Relaxed surfaces of Ga2TaSbO8 (P2/c)

Miller indices refer to the conventional cell with roughly a = 4.6 Å, b = 11.6 Å, c = 4.9 Å, beta = 90.1°. A slab's termination, or an adsorbate's site, needn't be the most stable one. Unless it was free, the lattice is the bulk crystal's, which may come from another functional.

A (110) slab (8 Ga, 32 O, 4 Sb and 4 Ta atoms), relaxed in r2SCAN:
48
Lattice="5.1151 0 0 -0.0526 12.5797 0 0 0 23.0747" pbc="T T F"
O 4.828 4.611 7.528
O 2.786 10.998 7.567
O 2.179 5.82 8.112
O 0.358 12.148 8.179
Sb 1.182 4.192 8.651
O 4.777 7.451 8.678
Ta 1.415 10.542 8.676
Ga 3.912 5.696 8.83
O 2.9 1.059 8.852
Ga 3.788 11.935 8.947
O 2.114 8.727 9.108
O 0.392 2.462 9.199
O 2.92 3.695 9.442
O 4.621 10.106 9.483
Ga 1.234 0.704 9.625
Ga 1.31 6.961 9.584
O 0.373 5.276 10.025
Sb 3.851 8.443 10.134
O 2.113 11.462 10.1
Ta 3.792 2.15 10.301
O 3.002 6.695 10.438
O 4.696 0.423 10.487
O 0.436 7.969 11.165
O 2.125 1.642 11.279
O 2.99 9.143 11.796
O 4.679 2.817 11.91
O 2.113 4.091 12.636
O 0.419 10.363 12.587
Ta 1.323 8.636 12.774
Sb 1.264 2.343 12.941
O 4.742 5.51 13.049
O 2.949 11.903 12.974
Ga 3.881 10.082 13.449
Ga 3.805 3.825 13.491
O 0.494 0.679 13.592
O 2.195 7.091 13.633
O 4.723 8.323 13.876
O 3.001 2.059 13.967
Ga 1.274 11.431 14.127
Ga 1.203 5.09 14.244
O 2.215 9.727 14.223
Ta 3.7 0.244 14.399
O 0.338 3.334 14.397
Sb 3.933 6.594 14.423
O 4.704 11.218 14.895
O 2.936 4.966 14.963
O 0.287 6.175 15.546
O 2.276 12.368 15.508

A (110) slab with H added as an adsorbate (8 Ga, 1 H, 32 O, 4 Sb and 4 Ta atoms, net moment 1 μB), relaxed in r2SCAN with the first 26 atoms held:
49
Lattice="5.1151 0 0 -0.0526 12.5797 0 0 0 23.0747" pbc="T T F"
O 4.828 4.611 6.278
O 2.786 10.998 6.317
O 2.179 5.82 6.862
O 0.358 12.148 6.929
Sb 1.182 4.192 7.401
O 4.777 7.451 7.428
Ta 1.415 10.542 7.426
O 2.9 1.059 7.602
Ga 3.912 5.696 7.58
Ga 3.788 11.935 7.697
O 0.392 2.462 7.949
O 2.114 8.727 7.858
O 2.92 3.695 8.192
O 4.621 10.106 8.233
Ga 1.31 6.961 8.334
Ga 1.234 0.704 8.375
O 0.373 5.276 8.775
Sb 3.851 8.443 8.884
O 2.113 11.462 8.85
Ta 3.792 2.15 9.051
O 4.696 0.423 9.237
O 3.002 6.695 9.188
O 0.436 7.969 9.915
O 2.125 1.642 10.029
O 2.99 9.143 10.546
O 4.679 2.817 10.66
O 2.137 4.092 11.338
O 0.415 10.351 11.338
Ta 1.32 8.595 11.526
Sb 1.265 2.34 11.684
O 2.929 11.874 11.703
O 4.679 5.629 11.988
Ga 3.891 10.044 12.197
O 0.488 0.684 12.344
Ga 3.811 3.866 12.285
O 2.073 6.955 12.289
O 3.004 2.06 12.706
O 4.763 8.319 12.659
Ga 1.261 5.153 12.779
Ga 1.272 11.397 12.853
O 2.227 9.672 12.974
Ta 3.69 0.227 13.111
O 0.369 3.384 13.113
Sb 3.816 6.683 13.419
O 4.702 11.219 13.638
O 2.911 4.883 13.748
O 2.277 12.346 14.237
O 0.452 6.077 14.426
H 0.27 5.451 15.139

A (110) slab (8 Ga, 32 O, 4 Sb and 4 Ta atoms), relaxed in HSE06+D4 with the first 26 atoms held:
48
Lattice="5.1151 0 0 -0.0526 12.5797 0 0 0 23.0747" pbc="T T F"
O 4.828 4.611 6.278
O 2.786 10.998 6.317
O 2.179 5.82 6.862
O 0.358 12.148 6.929
Sb 1.182 4.192 7.401
O 4.777 7.451 7.428
Ta 1.415 10.542 7.426
O 2.9 1.059 7.602
Ga 3.912 5.696 7.58
Ga 3.788 11.935 7.697
O 0.392 2.462 7.949
O 2.114 8.727 7.858
O 2.92 3.695 8.192
O 4.621 10.106 8.233
Ga 1.31 6.961 8.334
Ga 1.234 0.704 8.375
O 0.373 5.276 8.775
Sb 3.851 8.443 8.884
O 2.113 11.462 8.85
Ta 3.792 2.15 9.051
O 4.696 0.423 9.237
O 3.002 6.695 9.188
O 0.436 7.969 9.915
O 2.125 1.642 10.029
O 2.99 9.143 10.546
O 4.679 2.817 10.66
O 0.415 10.371 11.301
O 2.109 4.087 11.351
Ta 1.313 8.653 11.515
Sb 1.264 2.355 11.671
O 4.743 5.513 11.745
O 2.943 11.917 11.683
Ga 3.872 10.099 12.148
Ga 3.802 3.833 12.202
O 0.489 0.702 12.312
O 2.201 7.115 12.355
O 4.72 8.331 12.59
O 2.992 2.069 12.685
Ga 1.268 11.45 12.824
Ga 1.2 5.097 12.947
O 2.209 9.75 12.935
Ta 3.696 0.256 13.1
O 0.339 3.352 13.107
Sb 3.933 6.6 13.097
O 2.937 4.988 13.644
O 4.698 11.236 13.586
O 0.27 6.187 14.225
O 2.278 12.384 14.204

A (110) slab with H added as an adsorbate (8 Ga, 1 H, 32 O, 4 Sb and 4 Ta atoms, net moment 1 μB), relaxed in HSE06+D4 with the first 26 atoms held:
49
Lattice="5.1151 0 0 -0.0526 12.5797 0 0 0 23.0747" pbc="T T F"
O 4.828 4.611 6.278
O 2.786 10.998 6.317
O 2.179 5.82 6.862
O 0.358 12.148 6.929
Sb 1.182 4.192 7.401
O 4.777 7.451 7.428
Ta 1.415 10.542 7.426
O 2.9 1.059 7.602
Ga 3.912 5.696 7.58
Ga 3.788 11.935 7.697
O 0.392 2.462 7.949
O 2.114 8.727 7.858
O 2.92 3.695 8.192
O 4.621 10.106 8.233
Ga 1.31 6.961 8.334
Ga 1.234 0.704 8.375
O 0.373 5.276 8.775
Sb 3.851 8.443 8.884
O 2.113 11.462 8.85
Ta 3.792 2.15 9.051
O 4.696 0.423 9.237
O 3.002 6.695 9.188
O 0.436 7.969 9.915
O 2.125 1.642 10.029
O 2.99 9.143 10.546
O 4.679 2.817 10.66
O 2.138 4.087 11.3
O 0.416 10.356 11.308
Ta 1.312 8.605 11.52
Sb 1.268 2.351 11.668
O 2.926 11.882 11.668
O 4.682 5.634 11.934
Ga 3.884 10.06 12.147
Ga 3.814 3.873 12.238
O 0.48 0.71 12.315
O 2.076 6.963 12.25
O 4.764 8.324 12.627
O 2.998 2.069 12.675
Ga 1.264 5.163 12.721
Ga 1.27 11.405 12.809
O 2.227 9.683 12.941
Ta 3.689 0.237 13.067
O 0.374 3.405 13.072
Sb 3.819 6.682 13.353
O 4.699 11.237 13.586
O 2.916 4.9 13.683
O 2.279 12.363 14.187
O 0.44 6.082 14.363
H 0.26 5.463 15.078
